Relaxed surfaces of BaRuO3 (P63/mmc)

Miller indices refer to the conventional cell with roughly a = 5.8 Å, c = 19.4 Å. A slab's termination, or an adsorbate's site, needn't be the most stable one. Unless it was free, the lattice is the bulk crystal's, which may come from another functional.

A (11-25) slab (40 Ba, 120 O and 40 Ru atoms, net moment 14.7 μB), relaxed in r2SCAN with the first 74 atoms held:
200
Lattice="9.9768 0 0 4.9884 24.265 0 0 0 27.9272" pbc="T T F"
O 5.878 1.762 11.914
Ba 6.651 13.703 11.898
O 11.756 13.835 11.995
O 0.889 1.643 12.076
Ru 8.314 9.071 12.06
O 4.988 4.441 12.225
Ba 9.977 4.441 12.225
O 7.483 16.574 12.225
O 12.471 16.574 12.225
O 9.087 7.239 12.374
Ru 6.651 24.077 12.39
O 4.099 7.12 12.536
O 13.186 19.312 12.455
Ba 8.314 19.444 12.553
Ru 3.326 14.848 12.742
O 7.43 22.267 12.731
Ba 4.988 10.08 12.805
O 9.871 10.08 12.805
Ru 3.326 5.312 12.867
O 12.418 22.158 12.878
Ba 8.314 0.716 13.057
O 4.099 13.04 13.073
O 3.21 0.848 13.154
O 9.087 12.921 13.235
Ru 11.64 20.349 13.219
O 2.494 3.587 13.384
O 7.483 3.587 13.384
O 4.988 15.719 13.384
Ba 9.977 15.719 13.384
Ru 8.314 11.089 13.549
O 10.866 18.517 13.533
O 1.779 6.325 13.614
Ba 6.651 6.457 13.712
O 5.878 18.398 13.695
Ru 1.663 1.861 13.901
O 7.536 9.28 13.89
O 2.547 9.171 14.037
Ru 6.651 16.59 14.026
Ba 4.988 21.358 13.964
O 10.083 21.358 13.964
O 0.889 0.053 14.232
Ba 11.64 11.994 14.216
O 6.767 12.126 14.313
Ru 3.326 7.362 14.378
O 10.866 24.199 14.394
Ba 4.988 2.732 14.543
O 9.977 2.732 14.543
O 7.483 14.864 14.543
O 12.471 14.864 14.543
O 4.099 5.53 14.692
Ru 11.64 22.367 14.708
O 8.198 17.603 14.773
O 9.087 5.411 14.854
Ba 13.302 17.735 14.871
O 12.418 20.558 15.049
O 4.883 8.371 15.123
Ba 9.977 8.371 15.123
Ru 8.314 13.139 15.06
Ru 8.314 3.603 15.185
O 7.43 20.449 15.196
O 9.087 11.331 15.391
Ba 8.314 23.272 15.375
Ru 6.651 18.639 15.537
O 13.186 23.404 15.472
O 4.099 11.211 15.553
O 2.494 1.877 15.702
O 7.483 1.877 15.702
Ba 4.988 14.01 15.702
O 9.977 14.01 15.702
O 6.767 4.616 15.932
Ru 3.326 9.38 15.867
O 5.878 16.808 15.851
Ba 1.663 4.748 16.03
O 10.866 16.689 16.013
O 4.068 10.298 7.857
O 7.474 1.02 8.232
O 7.562 12.742 8.434
O 11.48 21.853 8.365
Ru 2.947 8.711 8.48
Ba 4.985 13.514 8.505
O 9.175 16.124 8.623
Ba 8.252 4.262 8.693
O 2.488 6.95 8.66
O 5.168 19.017 8.733
Ru 11.544 23.606 8.673
O 3.311 4.385 8.801
O 11.645 10.071 8.774
O 7.306 6.889 8.856
Ru 8.196 14.378 8.953
Ba 9.938 19.403 9.06
Ba 6.673 9.743 9.189
O 5.75 21.759 9.182
O 5.112 0.453 9.293
Ru 1.749 5.135 9.319
O 0.826 3.48 9.43
O 12.585 12.695 9.41
Ru 6.53 19.899 9.457
Ru 3.334 10.787 9.585
O 6.688 15.463 9.565
Ba 9.975 0.718 9.654
O 5.98 3.293 9.777
O 9.877 6.033 9.772
Ba 11.548 15.548 9.837
O 12.338 18.178 9.909
Ru 6.671 1.412 10.02
O 4.171 8.922 9.986
O 7.64 18.284 9.978
Ba 4.982 6.185 10.063
O 8.188 21.03 10.073
O 9.058 8.843 10.186
Ru 8.309 16.47 10.332
Ba 13.382 21.026 10.295
O 4.907 11.805 10.428
O 12.451 23.809 10.394
Ru 8.307 7.018 10.459
O 7.387 23.96 10.549
Ba 3.438 2.409 10.67
Ba 10.099 11.776 10.653
O 9.101 14.569 10.674
O 8.19 2.48 10.813
O 4.135 14.736 10.818
Ru 6.685 22.096 10.853
O 7.504 5.294 11.086
O 2.284 5.496 11.106
Ba 5.016 17.44 11.096
O 9.973 17.352 11.084
O 6.759 8.07 11.299
Ru 3.356 12.892 11.25
O 10.858 20.111 11.332
O 5.948 20.229 11.27
Ba 11.557 8.158 11.47
O 2.581 11.045 11.472
Ru 6.655 3.558 11.619
O 7.552 10.893 11.648
O 5.089 23.094 11.63
Ru 11.645 18.281 11.684
Ba 9.909 23.187 11.795
Ba 9.908 19.561 16.147
O 2.528 7.554 16.203
Ru 6.666 0.176 16.253
Ru 11.644 14.889 16.306
O 5.094 19.616 16.297
O 7.549 7.408 16.399
Ba 6.56 10.274 16.439
O 10.874 22.593 16.599
Ru 8.35 5.58 16.684
O 11.769 10.364 16.656
O 5.942 22.466 16.653
O 4.936 0.995 16.786
O 7.286 12.956 16.811
O 12.506 13.161 16.805
Ba 9.994 1.106 16.924
O 9.107 3.714 17.009
O 4.146 3.723 17.146
O 13.183 15.978 17.111
Ru 6.693 20.613 17.074
Ba 8.432 16.052 17.243
O 9.812 6.775 17.403
O 7.4 18.752 17.372
Ru 3.32 1.872 17.549
Ba 5.102 6.708 17.52
Ru 3.321 11.442 17.485
O 12.439 18.915 17.533
Ba 13.385 21.707 17.637
O 4.027 9.604 17.736
O 9.116 9.605 17.895
Ba 9.987 12.226 17.87
Ru 11.672 17.042 17.898
O 8.195 21.679 17.862
O 2.606 0.132 17.969
O 7.314 0.29 18.022
O 4.903 12.447 18.135
O 10.989 15.168 18.143
O 1.875 2.922 18.226
Ba 6.705 3.081 18.298
Ru 8.28 7.729 18.271
Ba 5.008 17.728 18.281
O 7.605 5.861 18.432
O 5.825 15.018 18.467
Ru 6.513 22.774 18.468
O 2.692 5.683 18.61
Ru 6.752 13.366 18.589
O 10.114 18.019 18.615
Ba 11.556 8.254 18.697
O 5.754 20.928 18.751
Ru 3.51 4.046 18.892
Ba 9.954 23.358 18.895
O 6.612 8.455 19.106
O 12.342 11.686 19.067
O 8.316 14.105 19.102
O 5.105 23.644 19.13
O 4.231 2.137 19.242
Ba 3.289 14.205 19.248
O 7.495 11.555 19.296
Ru 11.565 19.095 19.273
Ru 7.905 9.787 19.409
O 5.015 4.776 19.568
O 11.505 20.842 19.581
O 12.496 17.432 19.696
O 8.996 8.255 20.005

A (11-26) slab (40 Ba, 120 O and 40 Ru atoms, net moment 15.8 μB), relaxed in r2SCAN with the first 72 atoms held:
200
Lattice="9.9768 0 0 0 26.0774 0 0 0 26.5338" pbc="T T F"
O 0.106 1.748 11.633
Ba 4.988 1.748 11.633
O 2.494 8.268 11.633
O 7.483 8.268 11.633
Ba 0 14.787 11.633
O 4.883 14.787 11.633
O 2.494 21.306 11.633
O 7.483 21.306 11.633
Ru 6.651 6.503 11.994
Ru 8.314 19.541 11.994
O 6.767 10.975 12.105
O 8.198 24.014 12.105
O 5.878 4.672 12.163
Ba 1.663 11.098 12.214
O 9.087 17.711 12.163
Ba 3.326 24.136 12.214
O 0.889 4.539 12.313
O 4.099 17.578 12.313
Ru 1.663 2.687 12.464
Ru 3.326 15.726 12.464
O 2.441 0.855 12.642
O 2.547 13.893 12.642
Ba 0 7.313 12.711
O 4.988 7.313 12.711
O 0 20.352 12.711
Ba 4.988 20.352 12.711
O 7.43 0.733 12.78
O 7.536 13.772 12.78
Ru 8.314 11.939 12.958
Ru 6.651 24.978 12.958
O 9.087 10.087 13.109
O 5.878 23.126 13.109
Ba 8.314 3.529 13.208
Ba 6.651 16.568 13.208
O 3.21 3.652 13.317
O 4.099 9.954 13.259
O 1.779 16.69 13.317
O 0.889 22.993 13.259
Ru 3.326 8.124 13.428
Ru 1.663 21.162 13.428
O 2.494 6.359 13.789
O 7.483 6.359 13.789
Ba 4.988 12.878 13.789
O 9.871 12.878 13.789
O 2.494 19.398 13.789
O 7.483 19.398 13.789
Ba 0 25.917 13.789
O 5.094 25.917 13.789
Ru 1.663 4.594 14.151
Ru 3.326 17.633 14.151
O 0.889 2.764 14.32
O 1.779 9.066 14.262
O 4.099 15.803 14.32
O 3.21 22.105 14.262
Ba 6.651 9.189 14.371
Ba 8.314 22.228 14.371
O 5.878 2.631 14.47
O 9.087 15.67 14.47
Ru 6.651 0.779 14.621
Ru 8.314 13.818 14.621
O 7.536 11.985 14.799
O 7.43 25.024 14.799
O 0 5.405 14.868
Ba 4.988 5.405 14.868
O 2.547 11.863 14.937
Ba 0 18.443 14.868
O 4.988 18.443 14.868
O 2.441 24.902 14.937
Ru 3.326 10.031 15.115
Ru 1.663 23.069 15.115
O 4.099 8.179 15.265
O 0.889 21.217 15.265
O 5.651 1.881 7.227
O 9.314 14.92 7.227
O 2.271 12.073 7.369
O 2.717 25.112 7.369
O 1.88 4.72 7.915
O 3.109 17.759 7.915
Ba 3.109 2.122 8.032
O 0.866 8.207 7.99
Ba 1.879 15.16 8.032
O 4.123 21.245 7.99
Ru 1.841 6.492 8.239
Ru 3.147 19.531 8.239
Ru 6.531 2.854 8.411
Ru 8.434 15.893 8.411
O 7.67 4.409 8.47
O 7.296 17.448 8.47
Ba 0.079 10.979 8.568
Ba 4.909 24.018 8.568
O 3.238 7.616 8.845
O 1.75 20.655 8.845
O 0.902 0.804 8.861
O 4.086 13.843 8.861
Ru 3.114 12.056 8.955
Ru 1.874 25.094 8.955
Ba 8.234 7.398 9.131
Ba 6.731 20.437 9.131
O 5.02 3.373 9.534
O 7.488 10.065 9.463
O 9.945 16.411 9.534
O 7.477 23.104 9.463
O 2.312 10.276 9.675
O 2.676 23.315 9.675
Ba 9.959 3.834 9.806
Ru 1.649 8.382 9.79
Ba 5.007 16.873 9.806
Ru 3.339 21.421 9.79
O 0.821 6.43 9.903
O 1.68 12.976 9.923
O 4.168 19.469 9.903
O 3.308 26.014 9.923
O 7.403 2.577 10.188
Ru 6.66 4.469 10.238
O 5.925 6.372 10.169
O 7.562 15.615 10.188
Ru 8.305 17.507 10.238
O 9.041 19.411 10.169
Ba 8.376 0 10.274
Ba 6.589 13.038 10.274
O 9.908 9.096 10.544
O 5.057 22.135 10.544
O 2.437 2.672 10.573
O 2.551 15.711 10.573
Ba 4.907 9.376 10.677
Ba 0.081 22.415 10.677
Ru 1.665 0.828 10.754
O 4.157 12.055 10.819
Ru 3.324 13.867 10.754
O 0.831 25.094 10.819
O 9.061 11.892 11.005
O 5.904 24.931 11.005
Ba 3.438 5.495 11.131
O 8.166 5.521 11.113
Ba 1.55 18.534 11.131
O 6.799 18.559 11.113
Ru 8.289 10.044 11.241
Ru 6.677 23.083 11.241
Ba 3.406 1.634 15.302
Ba 1.583 14.673 15.302
O 9.031 8.077 15.425
O 5.934 21.116 15.425
O 8.184 1.692 15.454
O 6.781 14.731 15.454
Ru 8.286 6.23 15.622
Ru 6.679 19.269 15.622
O 7.515 4.421 15.84
O 7.45 17.46 15.84
O 2.571 4.193 15.926
O 4.838 11.089 15.95
O 2.418 17.232 15.926
O 0.151 24.128 15.95
Ba 0.109 10.989 15.958
Ba 4.88 24.028 15.958
O 6.797 7.274 16.375
O 8.169 20.313 16.375
O 5.931 0.831 16.464
Ru 6.648 2.716 16.458
O 9.034 13.87 16.464
Ru 8.318 15.755 16.458
Ba 1.567 7.279 16.595
Ba 3.422 20.318 16.595
O 0.861 0.868 16.723
O 4.127 13.907 16.723
O 2.67 10.073 16.925
Ru 3.315 11.993 16.885
O 2.318 23.112 16.925
Ru 1.673 25.032 16.885
O 4.997 3.495 17.017
Ba 9.886 3.608 17.04
O 9.969 16.534 17.017
Ba 5.079 16.647 17.04
Ru 8.418 8.405 17.249
Ru 6.547 21.444 17.249
O 9.131 6.413 17.314
O 7.303 9.901 17.338
O 5.834 19.452 17.314
O 7.662 22.94 17.338
O 4.005 6.142 17.402
Ba 6.611 12.746 17.394
O 0.983 19.181 17.402
Ba 8.354 25.785 17.394
Ru 3.242 4.468 17.668
Ba 5.006 8.512 17.709
Ru 1.746 17.507 17.668
Ba 9.959 21.551 17.709
O 1.638 12.615 17.759
O 3.35 25.654 17.759
O 9.959 9.062 17.899
O 5.006 22.101 17.899
O 7.635 2.486 17.972
O 7.33 15.525 17.972
Ru 2.081 0.878 18.24
Ru 2.907 13.916 18.24
O 2.554 2.616 18.326
O 2.434 15.654 18.326
O 1.728 5.164 18.35
O 3.26 18.203 18.35
O 4.011 12.315 18.665
O 0.977 25.354 18.665

A (11-24) slab (40 Ba, 120 O and 40 Ru atoms, net moment 6.4 μB), relaxed in r2SCAN with the first 64 atoms held:
200
Lattice="9.9768 0 0 0 22.6746 0 0 0 28.2032" pbc="T T F"
Ru 3.326 8.609 12.224
Ru 6.651 19.947 12.224
Ru 1.663 3.089 12.311
Ru 8.314 14.426 12.311
O 4.099 6.82 12.724
O 5.878 18.157 12.724
O 0.889 1.324 12.826
O 9.087 12.661 12.826
O 0 4.021 12.861
Ba 4.988 4.021 12.861
O 9.087 6.718 12.897
Ba 0 9.69 12.861
O 4.883 9.69 12.861
O 0 15.358 12.861
Ba 4.988 15.358 12.861
O 0.889 18.055 12.897
Ba 0 21.027 12.861
O 5.094 21.027 12.861
O 5.878 1.222 12.999
O 4.099 12.559 12.999
Ru 8.314 4.953 13.411
Ru 1.663 16.29 13.411
Ru 3.326 10.77 13.498
Ru 6.651 22.107 13.498
O 2.547 9.005 14.023
O 7.43 20.342 14.023
Ba 3.326 0.4 14.069
O 2.494 3.289 14.102
O 7.483 3.289 14.102
O 6.767 6.037 14.051
Ba 1.663 6.178 14.134
Ba 6.651 11.738 14.069
O 2.494 14.627 14.102
O 7.483 14.627 14.102
O 3.21 17.375 14.051
Ba 8.314 17.516 14.134
O 8.198 0.541 14.153
O 7.536 8.911 14.181
O 1.779 11.879 14.153
O 2.441 20.249 14.181
Ru 8.314 7.146 14.705
Ru 1.663 18.484 14.705
Ru 6.651 1.626 14.792
Ru 3.326 12.963 14.792
O 9.087 5.357 15.204
O 0.889 16.694 15.204
Ba 0 2.558 15.342
O 4.988 2.558 15.342
Ba 4.988 8.226 15.342
O 9.871 8.226 15.342
O 4.099 11.198 15.306
Ba 0 13.895 15.342
O 4.988 13.895 15.342
O 0.106 19.564 15.342
Ba 4.988 19.564 15.342
O 5.878 22.535 15.306
O 4.099 5.255 15.377
O 5.878 16.592 15.377
O 9.087 11.096 15.479
O 0.889 22.433 15.479
Ru 3.326 3.49 15.892
Ru 6.651 14.827 15.892
Ru 8.314 9.307 15.979
Ru 1.663 20.644 15.979
O 5.873 3.785 8.025
O 9.084 9.333 7.957
O 0.814 20.757 8.004
O 5.088 12.698 8.065
O 4.257 15.415 8.159
Ba 4.956 18.122 8.196
Ba 0.169 12.728 8.321
O 6.858 0.453 8.594
Ru 3.518 13.413 8.565
Ru 6.85 2.249 8.653
Ru 7.966 7.833 8.712
O 2.513 11.797 8.728
Ru 1.74 19.177 8.718
O 3.294 20.274 8.821
O 6.672 9.202 8.901
O 7.354 6.139 9.018
O 2.361 17.422 8.975
O 8.236 3.46 9.106
O 1.795 14.556 9.113
O 7.308 17.358 9.13
Ba 3.326 3.51 9.228
O 2.47 0.498 9.296
O 2.365 6.046 9.267
Ba 1.687 9.075 9.322
O 7.689 11.881 9.25
Ba 6.544 14.638 9.312
Ba 8.363 20.822 9.342
Ru 8.348 10.006 9.631
Ru 1.687 21.37 9.642
Ru 6.62 4.461 9.746
Ru 3.218 15.799 9.756
O 9.16 8.171 10.199
O 5.88 2.59 10.312
Ba 5.083 11.025 10.274
O 4.035 14.078 10.326
O 5.904 19.534 10.316
O 0.709 19.617 10.273
O 4.922 5.334 10.416
O 4.076 8.181 10.391
O 9.875 11.104 10.393
O 9.115 14.113 10.448
O 4.839 16.896 10.446
O 0.19 22.48 10.388
O 0.915 2.828 10.488
Ba 0 5.473 10.51
Ba 9.902 16.848 10.557
Ba 4.907 22.641 10.603
Ru 3.312 6.391 10.86
Ru 6.631 17.744 10.897
Ru 1.668 1.003 11.006
Ru 8.332 12.307 11.045
O 7.568 10.5 11.439
O 1.772 7.52 11.54
O 8.185 18.828 11.531
O 2.425 21.848 11.473
O 7.469 4.762 11.591
O 2.393 16.047 11.563
O 3.255 2.035 11.651
Ba 8.396 1.956 11.671
O 2.49 4.801 11.723
Ba 6.569 7.594 11.727
O 2.553 10.357 11.654
Ba 1.702 13.231 11.697
O 6.734 13.336 11.678
O 7.439 16.109 11.665
O 7.441 21.738 11.661
Ba 3.357 19.019 11.767
O 1.781 4.581 16.536
O 7.562 7.499 16.514
O 7.492 13.131 16.458
O 8.268 15.861 16.546
Ba 3.34 16.003 16.503
O 2.443 18.886 16.544
Ba 8.303 21.603 16.475
O 2.491 1.802 16.555
O 7.456 1.97 16.574
Ba 6.598 4.733 16.604
O 2.554 7.409 16.649
Ba 1.596 10.336 16.582
O 2.53 13.277 16.576
O 6.778 10.402 16.69
O 3.213 21.756 16.668
O 7.431 18.737 16.764
Ru 3.354 5.65 17.208
Ru 6.677 16.904 17.163
Ru 1.669 0.187 17.309
Ru 8.323 11.555 17.318
O 9.968 1.174 17.736
O 4.087 3.791 17.697
O 4.912 6.769 17.744
O 9.973 12.616 17.72
Ba 5.015 1.125 17.833
Ba 0.067 6.861 17.772
O 9.028 9.735 17.785
Ba 4.985 12.466 17.78
O 5.894 15.114 17.755
Ba 9.86 18.045 17.786
O 5.135 18.066 17.798
O 4.091 9.576 17.916
O 0.972 15.295 17.867
O 5.855 20.947 17.9
O 0.867 21.064 17.866
O 9.122 3.988 17.962
Ru 8.294 2.106 18.363
Ru 1.725 13.423 18.432
Ru 3.314 7.758 18.491
Ru 6.64 19.198 18.562
O 7.566 0.273 18.773
Ba 3.327 20.042 18.833
Ba 1.68 3.234 18.892
O 2.424 6.033 18.928
O 2.388 11.74 18.916
O 7.449 11.905 18.932
O 1.831 8.892 18.967
Ba 8.471 14.443 19.006
O 7.338 17.353 18.962
O 2.337 0.516 19.056
O 6.76 3.118 19.132
Ba 6.561 9.211 19.129
O 3.227 14.606 19.076
O 8.122 20.304 19.286
O 2.571 17.373 19.472
Ru 3.358 10.134 19.614
Ru 1.552 15.757 19.61
Ru 8.23 4.187 19.704
Ru 6.456 21.4 19.68
O 8.376 5.923 19.888
Ba 4.938 16.555 19.926
Ba 9.75 22.37 19.946
O 9.115 2.462 20.143
O 4.136 8.393 20.141
O 0.856 13.986 20.106
O 0.029 16.588 20.115
O 4.774 11.08 20.192
O 5.597 19.593 20.191
O 5.437 22.475 20.582

A (10-17) slab (40 Ba, 120 O and 40 Ru atoms, net moment 4.5 μB), relaxed in r2SCAN with the first 69 atoms held:
200
Lattice="5.7601 0 0 2.8801 40.0093 0 0 0 27.9751" pbc="T T F"
Ba 5.76 3.087 11.752
Ru 2.88 5.087 11.921
O 2.88 22.185 12.071
Ru 2.88 39.499 12.133
Ba 5.76 7.15 12.204
Ba 5.76 22.366 12.158
O 4.412 27.108 12.229
O 7.108 27.108 12.229
O 2.88 7.058 12.255
O 1.34 11.968 12.421
O 4.421 11.968 12.421
O 1.44 16.064 12.812
O 4.32 16.064 12.812
O 4.22 31.348 12.77
O 7.301 31.348 12.77
Ba 2.88 36.069 12.812
O 5.76 36.069 12.812
O 1.34 0.779 12.854
O 4.421 0.779 12.854
O 1.54 20.16 13.204
O 4.22 20.16 13.204
O 1.532 5.019 13.395
O 4.228 5.019 13.395
Ba 2.88 24.978 13.421
O 5.76 25.07 13.369
Ba 2.88 9.762 13.467
Ru 2.88 32.638 13.491
O 5.76 9.943 13.553
Ru 5.76 27.041 13.704
Ru 5.76 11.908 13.897
Ru 2.88 21.463 13.95
Ba 2.88 29.041 13.873
Ba 2.88 13.887 14.03
O 5.76 13.887 14.03
O 4.32 33.892 14.03
O 7.2 33.892 14.03
O 2.88 38.764 13.987
Ru 2.88 6.311 14.11
O 5.76 29.02 14.072
Ru 5.76 15.867 14.163
Ba 5.76 38.743 14.187
Ru 5.76 0.733 14.356
O 5.76 17.831 14.506
Ba 2.88 2.796 14.639
Ba 2.88 18.012 14.593
Ru 5.76 35.146 14.568
O 5.76 2.704 14.69
O 4.228 22.755 14.664
O 7.292 22.755 14.664
O 1.54 7.614 14.856
O 4.22 7.614 14.856
O 1.44 11.71 15.247
O 4.32 11.71 15.247
O 4.421 26.995 15.205
O 7.1 26.995 15.205
O 2.88 31.715 15.247
Ba 5.76 31.715 15.247
O 4.421 36.435 15.289
O 7.1 36.435 15.289
O 1.34 15.806 15.639
O 4.421 15.806 15.639
O 1.348 0.666 15.83
O 4.412 0.666 15.83
O 2.88 20.717 15.804
Ba 5.76 5.408 15.902
Ba 5.76 20.624 15.856
Ru 5.76 28.284 15.926
O 2.88 5.589 15.988
Ru 2.88 22.688 16.139
O 6.844 35.034 7.415
O 2.772 15.987 7.475
O 0.996 0.068 8.044
O 3.161 5.099 8.054
O 4.359 24.703 8.094
O 7.205 24.686 8.101
Ba 5.859 5.137 8.235
O 1.521 9.547 8.272
O 4.369 9.551 8.253
O 7.154 29.576 8.285
O 4.191 28.954 8.538
O 1.687 2.813 8.6
O 3.912 13.563 8.676
Ba 2.791 18.323 8.705
Ru 6.044 35.852 8.726
Ru 0.378 1.543 8.793
Ru 3.03 15.051 8.921
O 5.767 18.783 8.852
Ba 3.013 33.78 8.935
Ru 2.895 30.074 8.965
O 4.682 2.784 9.129
Ru 5.779 24.579 9.196
O 5.725 37.768 9.158
Ba 2.936 37.912 9.187
Ru 5.818 9.364 9.292
Ru 5.747 20.54 9.344
O 5.817 7.472 9.377
O 5.747 22.559 9.397
Ba 2.892 22.875 9.37
Ba 2.935 26.593 9.374
Ru 3.035 3.941 9.51
Ba 2.946 7.547 9.456
Ba 2.939 11.358 9.679
O 5.809 26.538 9.7
O 4.169 31.507 9.758
O 5.828 11.42 9.914
O 1.633 16.202 9.941
O 7.352 31.722 9.899
O 4.128 16.283 9.952
O 1.678 20.488 10.084
O 4.052 20.461 10.071
O 4.462 35.732 10.068
O 5.508 0.398 10.316
O 7.111 35.538 10.35
O 1.604 5.086 10.355
O 4.304 5.146 10.526
Ba 2.906 0.501 10.62
Ba 5.746 29.368 10.777
O 2.848 29.539 10.831
O 4.41 24.6 10.861
O 7.115 24.574 10.883
O 4.448 9.414 11.032
Ba 5.757 14.116 10.957
Ru 5.755 36.949 10.972
O 1.354 9.407 11.073
O 2.925 14.326 11.066
Ru 2.88 31.499 11.294
O 2.895 3.118 11.435
Ru 2.865 16.205 11.465
O 2.846 18.228 11.52
Ru 5.772 25.842 11.533
O 4.327 38.263 11.532
Ba 5.808 33.384 11.587
O 7.206 38.202 11.594
Ru 5.777 10.683 11.698
Ba 5.746 18.206 11.733
Ru 2.874 20.219 11.677
O 2.956 33.49 11.661
Ba 5.759 24.478 16.102
Ba 5.768 9.544 16.296
Ru 2.889 7.554 16.384
Ru 5.762 17.119 16.365
O 5.804 34.297 16.39
O 2.881 24.663 16.53
O 4.333 29.589 16.523
O 7.216 29.565 16.452
Ba 2.909 34.303 16.483
Ru 5.754 1.958 16.565
O 2.886 9.541 16.597
Ru 2.9 11.553 16.6
Ru 5.78 36.308 16.762
Ba 2.891 38.195 16.826
O 2.889 13.476 17.043
Ba 5.732 13.581 17.055
O 4.439 18.405 17.111
Ru 2.847 30.829 17.089
O 4.37 3.225 17.213
O 1.371 3.249 17.265
O 7.022 18.42 17.265
O 5.765 38.26 17.251
Ba 2.883 27.322 17.376
O 4.198 22.594 17.615
O 7.312 22.601 17.608
O 4.199 32.247 17.763
O 5.764 27.591 17.905
Ba 2.884 0.828 18.018
O 1.708 7.184 18.018
O 4.128 7.203 17.995
Ba 2.776 16.179 18.024
O 7.316 32.053 17.962
O 1.62 11.549 18.096
O 4.138 11.533 18.096
O 5.591 16.428 18.171
O 7.09 36.183 18.228
O 4.564 36.139 18.27
Ru 2.88 23.976 18.356
O 5.81 1.313 18.534
Ba 2.939 4.919 18.539
Ba 2.825 20.246 18.455
Ru 5.874 3.249 18.824
Ru 5.797 7.245 18.8
Ba 5.748 29.989 18.82
Ru 5.484 18.32 18.876
O 2.702 29.946 18.893
Ru 5.763 25.983 18.951
O 5.772 5.15 19.11
Ru 2.738 12.779 19.122
O 4.133 25.287 19.066
O 7.395 25.294 19.068
O 5.79 9.017 19.191
Ba 5.892 33.945 19.249
Ba 2.984 9.514 19.332
O 1.656 14.161 19.327
Ru 5.84 37.347 19.33
Ru 3.117 31.834 19.359
O 3.943 18.023 19.704
O 6.518 19.384 19.758
O 5.861 38.996 19.85
O 3.167 11.931 20.569
O 5.873 36.191 20.637
O 4.046 32.476 20.682
